Relaxed structures: amorphous La50Zr21Hf18Ti11 oxide

A learned potential made each cell by melting and quenching, and DFT then relaxed it at 0 K.

A cell of the glass, with its volume free (Hf6La18O63Ti4Zr8), relaxed in r2SCAN+rVV10:
99
Lattice="11.2817 0 0 0 11.2817 0 0 0 11.2817" pbc="T T T"
O 8.081 10.508 0.012
O 3.124 1.626 0.146
O 10.491 0.994 0.223
O 9.065 3.34 0.552
O 0.244 4.842 0.571
O 0.307 7.638 0.621
O 4.855 10.72 0.576
Ti 10.406 6.23 0.652
O 3.078 8.354 0.657
O 6.831 7.549 0.778
O 6.474 1.888 0.931
O 1.229 10.401 0.852
Hf 11.046 2.823 0.99
O 3.766 4.877 1.263
La 10.096 10.272 1.354
Ti 1.72 8.915 1.701
O 1.629 2.89 1.84
Hf 7.734 3.054 1.957
La 6.695 10.62 1.953
O 6.603 4.757 2.052
O 9.379 6.285 2.179
La 2.956 0.783 2.375
O 8.543 0.872 2.374
Zr 7.261 7.144 2.715
O 10.359 3.107 2.947
O 11.155 0.52 2.988
O 0.254 8.598 3.014
O 8.8 8.721 2.959
O 2.582 9.782 3.091
Hf 4.523 4.697 3.213
O 4.925 0.088 3.349
O 4.1 2.774 3.427
O 6.346 8.838 3.406
Ti 9.723 1.399 3.728
O 5.489 6.511 3.841
O 7.995 2.75 3.937
Zr 10.256 7.316 3.896
La 1.255 3.446 4.093
O 2.873 5.292 4.145
O 8.145 6.579 4.591
La 4.433 9.358 4.606
O 2.015 1.099 4.747
La 5.953 1.756 4.709
O 11.197 5.674 4.661
La 0.604 10.28 4.712
O 5.862 4.248 4.888
O 9.417 11.239 4.955
La 9.185 4.344 5.331
La 7.945 9.159 5.421
O 10.418 2.28 5.512
O 2.161 8.481 5.534
O 6.286 10.768 5.527
Ti 6.201 5.926 5.568
O 10.28 8.501 5.56
La 2.138 6.187 6.12
O 6.011 7.882 6.328
O 2.047 3.497 6.391
Zr 2.836 1.526 6.54
O 3.52 10.656 6.654
Zr 9.34 0.974 6.813
O 4.786 1.912 6.778
O 7.67 1.975 6.766
O 7.528 5.182 6.799
O 4.892 5.596 6.928
O 0.513 10.366 7.202
Hf 2.249 9.28 7.424
O 10.203 4.843 7.503
O 8.633 10.424 7.5
O 3.309 7.567 7.71
La 5.898 11.096 7.743
Zr 10.374 8.897 7.852
La 6.028 3.573 8.001
O 8.789 7.649 8.015
O 0.734 7.695 7.961
Hf 5.244 7.253 8.142
O 1.882 1.439 8.216
La 0.61 3.444 8.333
O 10.262 1.521 8.542
Zr 8.679 5.572 8.571
O 5.832 9.072 9.11
O 6.641 6.198 9.17
O 6.423 1.484 9.287
O 7.983 3.824 9.281
O 2.399 9.45 9.49
O 4.271 11.23 9.458
O 2.19 4.835 9.624
O 10.364 9.535 9.741
La 0.865 0.212 9.891
La 1.864 7.073 10.051
O 4.314 7.24 10.064
La 7.993 8.533 10.14
La 8.55 1.625 10.207
O 4.626 3.433 10.257
O 9.393 6.376 10.414
O 0.881 2.673 10.53
Hf 4.205 9.41 10.454
Zr 4.994 1.359 10.74
Zr 2.665 3.623 11.243
La 5.625 5.574 11.214

A cell of the glass, with its volume free (Hf7La18O63Ti4Zr7), relaxed in r2SCAN+rVV10:
99
Lattice="11.3318 0 0 0 11.3318 0 0 0 11.3318" pbc="T T T"
La 4.409 4.192 0.223
O 0.878 6.044 0.189
La 7.861 6.621 0.171
Hf 9.798 9.942 0.211
O 6.607 2.494 0.257
O 11.198 0.013 0.421
La 4.615 8.911 0.39
O 9.28 2.405 0.475
O 0.085 8.502 0.726
La 1.981 0.691 1.175
O 9.258 4.969 1.243
O 5.753 10.76 1.203
O 4.053 2.054 1.301
Hf 1.87 7.434 1.315
O 8.922 8.549 1.422
O 6.532 5.059 1.485
O 3.736 6.617 1.473
O 8.831 11.152 1.534
O 0.568 2.614 1.559
Zr 7.903 3.399 1.675
O 6.234 7.802 1.801
Zr 10.273 1.253 1.909
O 2.652 9.338 1.934
Ti 10.473 7.953 2.5
Hf 5.362 6.189 2.662
O 0.656 6.791 2.755
La 7.238 9.911 2.864
O 0.362 0.419 3.147
O 6.694 2.421 3.128
O 9.381 2.655 3.069
O 4.366 4.314 3.052
Zr 4.749 2.311 3.283
La 10.599 4.812 3.339
O 9.346 6.863 3.327
O 3.218 0.729 3.424
O 11.005 9.108 3.699
Hf 3.076 9.957 3.813
O 4.992 9.968 4.113
O 8.52 4.623 4.526
O 8.895 11.214 4.479
O 5.673 6.423 4.571
O 3.061 8.101 4.661
O 1.191 4.028 4.794
Zr 10.863 10.854 4.788
O 7.388 8.924 5.092
O 4.263 2.59 5.243
La 2.01 1.66 5.317
La 8.534 2.486 5.305
O 1.686 10.482 5.299
La 8.416 6.725 5.438
La 3.958 4.917 5.598
O 10.943 6.172 5.645
O 6.844 0.912 5.748
O 11.031 1.352 5.701
La 1.127 8.012 5.975
La 5.107 8.432 6.002
Hf 7.874 10.565 6.22
Ti 0.596 4.725 6.347
O 10.333 9.47 6.299
O 2.066 5.879 6.825
O 10.229 3.915 6.914
O 1.502 3.26 7.295
O 5.261 6.323 7.263
La 5.356 1.433 7.383
O 8.052 5.59 7.418
O 6.055 10.313 7.394
O 9.048 0.277 7.56
O 2.946 1.021 7.649
O 3.289 8.595 7.606
O 4.425 3.908 7.727
O 8.125 9.035 7.812
La 11.116 1.676 8.021
O 7.093 2.974 7.977
Zr 10.064 9.617 8.315
Zr 6.336 4.888 8.379
O 0.523 8.331 8.357
Ti 9.395 4.756 8.472
Hf 2.802 2.896 8.85
La 3.416 6.522 8.796
La 2.377 10.287 8.84
O 0.146 10.9 8.897
Ti 7.003 9.901 9.066
O 10.73 5.763 9.202
O 9.934 3.153 9.324
O 6.245 0.287 9.598
O 7.988 4.898 9.808
La 8.133 1.78 9.872
O 4.416 2.337 9.925
O 1.337 2.095 9.958
O 2.634 4.553 10.002
O 5.369 5.664 10.021
O 8.659 10.579 9.962
Hf 0.23 7.404 10.132
O 9.784 8.325 10.068
O 6.297 8.621 10.064
O 2.334 8.039 10.556
O 3.56 10.979 10.849
La 0.076 3.87 11.058
Zr 5.187 0.91 11.265

A cell of the glass, with its volume free (Hf6La18O63Ti4Zr8), relaxed in r2SCAN+rVV10:
99
Lattice="11.2685 0 0 0 11.2685 0 0 0 11.2685" pbc="T T T"
O 10.09 9.082 0.309
La 0.125 2.773 0.636
Zr 5.883 5.478 0.562
Ti 9.047 5.014 0.723
O 6.774 9.717 0.743
La 8.763 0.038 0.784
Zr 5.95 2.34 0.865
Ti 2.936 1.139 0.991
O 1.096 5.684 0.999
Zr 0.145 7.615 1.052
Hf 5.096 8.516 1.052
O 1.739 8.803 1.08
O 9.415 6.739 1.158
O 2.43 2.88 1.301
O 7.513 4.081 1.378
Zr 3.005 5.008 1.381
O 4.119 6.706 1.664
O 6.671 7.1 1.706
O 4.941 4 1.764
O 4.535 1.158 2.018
O 10.096 4.271 2.148
O 7.225 1.439 2.33
O 10.227 1.456 2.267
O 1.818 0.595 2.494
O 4.392 9.231 2.829
O 11.254 7.749 3.067
La 1.953 9.473 3.316
La 8.488 3.156 3.429
O 2.817 4.775 3.359
La 8.538 7.34 3.522
La 5.938 10.95 3.5
Ti 0.051 1.068 3.693
La 3.393 2.578 3.842
La 0.678 5.6 3.874
La 4.817 7.1 4.034
O 7.257 9.102 4.039
O 11.182 10.625 4.157
O 6.844 5.789 4.341
O 1.133 2.415 4.428
O 2.434 7.29 4.674
O 9.946 1.812 4.972
O 9.929 5.487 5.054
O 4.194 0.472 5.223
O 5.182 3.143 5.334
O 6.987 0.571 5.431
O 7.904 3.417 5.747
O 2.075 9.938 5.68
O 9.29 8.148 5.789
O 5.17 8.726 5.915
O 1.573 4.829 6.002
Zr 6.335 4.77 5.985
O 4.553 6.015 6.081
La 11.203 9.469 6.301
Hf 8.443 1.541 6.403
La 7.385 9.483 6.52
Hf 5.319 1.53 6.596
La 0.169 3.115 6.553
Hf 2.48 6.515 6.56
Zr 3.771 9.949 6.696
Hf 9.677 6.401 6.839
O 0.507 7.149 7.029
O 9.343 11.026 7.016
O 7.694 5.935 7.212
O 5.491 10.934 7.43
O 6.929 1.916 7.805
O 3.216 8.207 7.809
O 10.367 4.835 7.932
O 0.787 1.275 8
O 3.912 2.222 7.96
O 9.551 2.259 7.978
O 5.678 4.556 8.047
La 5.279 7.041 8.263
O 3.038 5.522 8.365
O 3.185 10.852 8.549
O 9.478 7.723 8.671
O 6.644 8.848 8.745
Zr 10.253 0.549 8.833
O 0.236 10.019 8.756
La 7.944 3.893 8.954
Hf 2.432 1.367 9.148
Zr 4.159 3.924 9.257
La 0.803 5.442 9.366
O 1.959 3.325 9.657
Ti 10.359 8.92 9.661
O 9.019 10.327 9.69
La 5.768 10.998 9.728
La 2.316 9.249 10.019
O 0.502 7.636 10.185
O 5.937 3.699 10.485
O 7.701 5.657 10.629
O 10.159 1.325 10.662
O 4.156 1.661 10.722
O 10.071 4.304 10.668
O 5.475 7.27 10.658
La 7.818 7.973 10.7
O 3.902 5.168 10.836
O 1.77 0.524 10.892
O 7.122 1.224 10.895
O 4.214 9.836 11.108

A cell of the glass, with its volume free (Hf7La18O63Ti4Zr7), relaxed in r2SCAN+rVV10:
99
Lattice="11.3834 0 0 0 11.3834 0 0 0 11.3834" pbc="T T T"
O 9.338 1.274 0.061
O 2.07 4.864 0.253
O 8.745 9.962 0.391
O 5.459 3.986 0.495
Zr 8.303 6.076 0.663
La 2.056 9.959 0.734
O 3.413 1.171 0.878
La 6.439 9.11 0.911
O 8.347 4.021 1.042
Hf 3.934 5.09 1.034
La 0.357 6.174 1.287
Ti 8.767 0.133 1.432
O 0.415 0.027 1.612
O 6.976 0.132 1.628
La 5.542 2.103 1.758
La 1.409 2.302 1.844
O 0.764 8.444 1.908
O 7.022 6.943 1.975
O 11.344 3.941 2.121
O 9.556 6.183 2.25
O 3.473 3.587 2.386
O 4.253 6.386 2.47
O 9.522 1.312 2.769
O 9.149 10.216 2.927
La 9.344 3.685 3.09
O 5.918 8.921 3.233
O 2.848 9.764 3.156
O 1.074 6.392 3.524
Zr 10.923 11.326 3.538
O 6.892 2.355 3.565
Zr 5.892 6.802 3.79
La 9.287 7.995 3.817
Hf 1.47 8.304 3.757
O 0.99 1.262 4.073
La 2.887 4.966 4.276
Hf 4.401 9.473 4.435
O 11.362 9.443 4.512
O 4.983 11.373 4.523
La 7.566 0.086 4.557
O 5.247 5.18 4.648
O 3.129 7.585 4.725
O 7.731 6.477 4.852
O 9.921 0.39 5.327
La 2.868 0.783 5.319
O 0.724 4.159 5.387
O 3.656 2.949 5.464
O 8.745 3.886 5.458
La 6.27 3.299 5.578
O 10.339 6.594 5.597
O 5.346 7.973 5.643
O 8.386 9.308 5.714
Ti 8.906 5.593 6.118
O 3.368 9.781 6.228
O 7.279 1.326 6.48
La 10.639 2.341 6.677
Zr 0.63 5.567 6.716
O 2.822 5.571 6.767
Hf 3.367 7.617 6.797
La 10.442 9.851 6.773
O 1.202 7.687 6.956
La 6.946 8.222 7.321
O 3.146 1.35 7.53
Zr 3.279 3.353 7.457
O 10.235 4.77 7.452
O 0.181 0.312 7.582
O 5.235 3.782 7.62
O 8.093 6.109 7.709
O 1.226 3.607 7.94
O 6.179 10.162 8.164
O 4.799 7.263 8.328
La 3.985 10.685 8.444
O 10.185 7.795 8.524
O 2.792 8.621 8.613
La 7.376 0.727 8.656
O 9.62 2.087 8.853
O 9.108 10.319 8.862
O 0.669 5.948 9.036
Hf 9.778 5.833 9.125
Zr 0.94 7.949 9.142
O 3.315 3.411 9.641
La 5.884 4.626 9.581
La 11.202 0.477 9.842
O 4.848 0.998 9.883
Hf 1.274 4.047 9.935
O 7.127 2.655 9.961
Ti 3.904 7.728 10.045
O 8.186 5.091 10.131
O 2.31 11.336 10.08
Zr 9.36 8.857 10.241
O 10.635 4.265 10.328
O 0.066 9.432 10.281
Ti 3.243 1.517 10.474
Hf 8.927 3.073 10.607
O 7.616 7.796 10.68
O 1.191 2.231 10.77
O 2.158 7.62 10.803
O 4.629 6.284 10.871
O 4.478 9.198 10.91
O 10.028 6.898 11.014

A cell of the glass, with its volume free (Hf6La18O63Ti4Zr8), relaxed in r2SCAN+rVV10:
99
Lattice="11.1675 0 0 0 11.1675 0 0 0 11.1675" pbc="T T T"
O 8.584 7.864 0.148
Ti 4.754 10.171 0.277
La 7.028 2.229 0.534
O 6.762 9.839 0.657
O 4.216 6.301 0.89
La 0.025 3.163 1.007
La 6.355 7.462 1.05
O 1.916 8.168 1.023
La 3.624 3.963 1.121
La 10.81 7.757 1.2
O 8.689 3.666 1.266
O 9.945 9.952 1.447
O 5.352 0.553 1.578
O 10.462 5.471 1.771
O 4.294 9.234 1.791
O 8.172 0.652 2.098
O 0.219 1.19 2.11
La 2.192 10.887 2.14
O 2.948 2.003 2.288
O 5.48 3.242 2.333
Ti 6.775 10.724 2.427
Zr 3.203 7.334 2.478
O 2.544 5.389 2.814
O 7.667 6.31 2.922
Hf 9.995 0.09 2.96
Hf 8.916 4.625 3.034
O 7.066 9.04 3.23
Zr 4.599 1.683 3.371
O 4.85 7.301 3.61
O 10.313 7.476 3.64
O 10.586 3.64 3.696
O 1.779 7.991 3.82
O 0.645 10.515 3.914
O 6.205 0.441 4.02
O 3.622 10.986 4.017
O 7.605 3.665 4.198
La 0.717 5.601 4.171
O 9.365 9.71 4.24
La 5.775 5.304 4.443
Hf 8.364 7.783 4.364
O 9.349 0.911 4.849
Zr 0.107 8.741 4.855
La 5.356 9.309 5.006
O 4.82 2.945 5.051
O 9.175 5.765 5.065
O 2.245 1.886 5.428
O 6.788 7.419 5.593
La 7.22 1.989 5.708
La 11.056 2.355 5.694
O 3.72 5.488 5.809
La 2.237 10.859 5.889
O 1.257 4.248 6.015
Hf 3.143 3.516 6.111
Ti 9.185 10.506 6.066
O 0.832 7.356 6.233
O 9.292 8.488 6.215
O 7.356 10.633 6.21
O 3.411 8.841 6.385
Ti 8.635 5.049 6.645
O 11.108 10.298 6.556
O 6.809 4.846 6.725
O 9.214 3.362 6.943
Zr 2.776 6.891 6.931
O 5.66 9.55 7.549
O 8.903 0.727 7.584
O 5.931 1.691 7.869
O 3.466 3.192 8.039
O 3.064 0.069 8.093
O 0.362 2.069 8.072
O 8.966 6.168 8.053
La 6.818 7.537 8.062
O 4.337 7.133 8.246
O 1.965 5.584 8.31
La 10.728 7.99 8.271
Hf 6.972 11.067 8.324
Zr 3.946 9.355 8.584
O 2.009 8.58 8.687
La 5.848 4.265 8.809
Zr 9.467 2.189 9.017
Hf 1.395 3.732 9.041
O 7.964 9.341 8.968
Zr 4.049 1.483 9.294
La 0.955 0.116 9.522
O 7.897 3.398 9.63
O 10.636 3.892 9.701
O 5.322 11.052 9.678
O 10.538 9.671 9.93
O 7.974 0.627 10.043
O 6.705 6.028 10.044
O 2.236 2.115 10.063
O 11.109 6.812 10.214
La 2.508 6.852 10.328
O 4.687 8.623 10.371
O 5.018 2.875 10.501
La 9.052 5.487 10.484
O 10.458 1.411 10.579
Zr 8.753 9.936 10.838
O 1.832 4.541 10.861
O 3.115 10.929 10.931

A cell of the glass, with its volume free (Hf7La18O63Ti4Zr7), relaxed in r2SCAN+rVV10:
99
Lattice="11.2781 0 0 0 11.2781 0 0 0 11.2781" pbc="T T T"
O 7.386 6.092 0.117
O 3.09 2.536 0.444
La 5.32 3.942 0.375
O 0.538 5.715 0.389
La 4.586 7.488 0.598
O 5.101 0.792 0.733
O 9.506 7.681 0.709
O 7.045 9.194 0.745
La 9.914 10.383 0.924
Hf 0.335 7.548 1.172
O 2.351 7.897 1.321
O 7.824 0.457 1.437
La 0.976 3.416 1.47
Ti 2.425 9.839 1.489
O 7.046 3.364 1.726
O 9.994 3.877 1.807
O 10.539 1.182 1.937
O 4.354 9.471 1.908
O 0.588 9.616 2.017
Hf 6.041 10.652 1.971
Zr 8.694 2.307 2.057
Hf 3.762 1.653 2.242
O 5.569 6.604 2.456
O 2.538 0.026 2.558
O 4.279 3.662 2.63
La 7.839 7.399 2.634
O 10.841 7.18 3.139
O 2.054 2.37 3.23
O 5.217 0.678 3.306
O 8.308 5.434 3.415
O 9.452 9.662 3.37
O 1.482 4.929 3.554
O 6.699 9.502 3.589
La 0.468 0.507 3.878
O 8.616 2.728 3.945
La 6.316 4.451 3.995
Ti 2.927 3.979 4.133
La 10.241 4.641 4.211
Ti 10.596 8.567 4.324
La 4.801 7.961 4.471
O 4.016 5.324 4.906
O 0.652 9.605 4.919
O 7.303 0.662 4.984
O 4.185 2.542 4.959
O 6.743 6.917 5.006
Hf 8.096 10.12 4.978
Hf 5.353 1.02 5.37
O 10.881 2.332 5.408
O 2.751 8.171 5.52
O 9.627 0.016 5.727
O 9.319 8.504 5.68
O 4.393 10.376 5.666
O 1.837 0.614 5.878
Zr 8.764 1.962 5.869
O 2.057 3.751 5.923
O 10.69 6.101 5.98
O 6.604 2.855 6.091
La 1.774 6.236 6.125
Zr 2.302 9.965 6.326
O 9.012 4.088 6.426
O 7.177 9.764 6.759
Zr 1.063 2.199 6.904
La 7.545 7.286 7.05
La 4.303 3.57 7.08
O 5.085 8.054 7.227
O 5.023 0.946 7.37
Ti 10.302 5.161 7.547
O 0.854 9.21 7.695
Zr 5.292 10.108 7.653
O 5.958 5.422 7.832
O 3.173 5.51 7.82
O 8.705 1.617 7.949
La 9.96 10.233 7.872
O 11.01 3.456 8.053
O 3.193 10.238 8.224
O 0.25 0.814 8.292
La 7.444 3.714 8.288
O 0.499 5.964 8.33
O 2.567 2.65 8.422
O 8.928 5.637 8.686
Hf 4.593 6.679 8.66
O 8.64 8.611 8.956
Hf 10.298 1.977 9.431
Zr 1.789 9.137 9.512
O 5.673 10.715 9.503
La 1.832 4.728 9.647
O 3.012 7.671 9.617
O 5.669 2.644 9.687
La 3.705 1.004 9.809
O 5.929 7.732 9.799
O 9.559 0.179 10.152
La 7.166 0.868 10.362
O 8.648 2.936 10.372
O 4.166 5.503 10.444
O 0.189 3.06 10.62
Zr 7.758 7.939 10.594
O 0.264 8.773 10.754
O 2.49 10.458 11.029
La 9.46 5.068 11.172
